Relaxed point defects in Ti2CuN (P63/mmc)

Each is one defect in a periodic cell, named by the atoms that it adds and removes. Nearby atoms may have rearranged, and its site needn't be the most stable one. Unless it was free, the lattice is the bulk crystal's, which may come from another functional.

One N vacancy (Cu24N23Ti48), relaxed in r2SCAN:
95
Lattice="-8.8794 -5.1265 0 8.8794 -5.1265 0 0 0 13.0602" pbc="T T T"
N -4.434 -7.688 -0.001
N -1.438 -7.689 0.026
N 1.449 -7.689 0.026
N -5.884 -5.125 -0.001
N -2.988 -5.125 -0.001
N 0.006 -5.125 -0.001
N 2.999 -5.125 -0.001
N 5.895 -5.125 -0.001
N -4.434 -2.561 -0.001
Ti -1.46 -5.982 1.106
Ti 1.471 -5.982 1.106
Ti -5.915 -3.431 1.1
Ti -2.968 -3.422 1.091
Ti 2.979 -3.422 1.091
Ti 5.926 -3.431 1.1
Ti -1.441 -0.859 1.081
Ti 1.452 -0.859 1.081
Ti -4.452 -5.952 1.323
Ti 4.463 -5.952 1.323
Ti 0.006 -3.355 1.287
Ti 0.006 -8.426 1.496
Cu -2.361 -2.041 3.243
Cu 2.372 -2.041 3.243
Cu 0.006 -0.985 3.238
Cu -2.392 -7.169 3.264
Cu 2.403 -7.169 3.264
Cu 0.006 -6.208 3.27
Cu -6.786 -4.625 3.267
Cu -2.015 -4.591 3.264
Cu 2.026 -4.591 3.264
Cu 6.797 -4.625 3.267
Cu -4.424 -3.656 3.259
Cu 4.435 -3.656 3.259
Ti 0.006 -8.534 5.207
Ti -4.436 -5.961 5.206
Ti 4.448 -5.961 5.206
Ti 0.006 -3.396 5.192
Ti -1.457 -5.992 5.424
Ti 1.468 -5.992 5.424
Ti -5.897 -3.429 5.422
Ti -2.97 -3.427 5.421
Ti 2.981 -3.427 5.421
Ti 5.908 -3.429 5.422
Ti -1.457 -0.868 5.427
Ti 1.468 -0.868 5.427
N -4.434 -7.688 6.529
N -1.447 -7.687 6.529
N 1.458 -7.687 6.529
N -8.874 -5.125 6.529
N -5.887 -5.125 6.529
N -2.98 -5.125 6.529
N 0.006 -5.125 6.529
N 2.991 -5.125 6.529
N 5.898 -5.125 6.529
N -4.434 -2.561 6.529
N -1.447 -2.562 6.53
N 1.458 -2.562 6.53
Ti -1.457 -9.381 7.631
Ti 1.468 -9.381 7.631
Ti -5.897 -6.82 7.637
Ti -2.97 -6.822 7.638
Ti 2.981 -6.822 7.638
Ti 5.908 -6.82 7.637
Ti -1.457 -4.257 7.635
Ti 1.468 -4.257 7.635
Ti 0.006 -6.853 7.867
Ti -4.436 -4.288 7.853
Ti 4.448 -4.288 7.853
Ti 0.006 -1.715 7.851
Cu 0.006 -9.264 9.821
Cu -2.361 -8.208 9.815
Cu 2.372 -8.208 9.815
Cu -4.424 -6.593 9.8
Cu 4.435 -6.593 9.8
Cu -2.015 -5.658 9.795
Cu 2.026 -5.658 9.795
Cu -6.786 -5.624 9.791
Cu 6.797 -5.624 9.791
Cu 0.006 -4.042 9.788
Cu -2.392 -3.081 9.795
Cu 2.403 -3.081 9.795
Ti 0.006 -1.823 11.563
Ti -4.452 -4.297 11.735
Ti 4.463 -4.297 11.735
Ti 0.006 -6.895 11.772
Ti -1.441 -9.39 11.978
Ti 1.452 -9.39 11.978
Ti -5.915 -6.819 11.958
Ti -2.968 -6.828 11.967
Ti 2.979 -6.828 11.967
Ti 5.926 -6.819 11.958
Ti -1.46 -4.267 11.952
Ti 1.471 -4.267 11.952
N -1.438 -2.56 13.033
N 1.449 -2.56 13.033
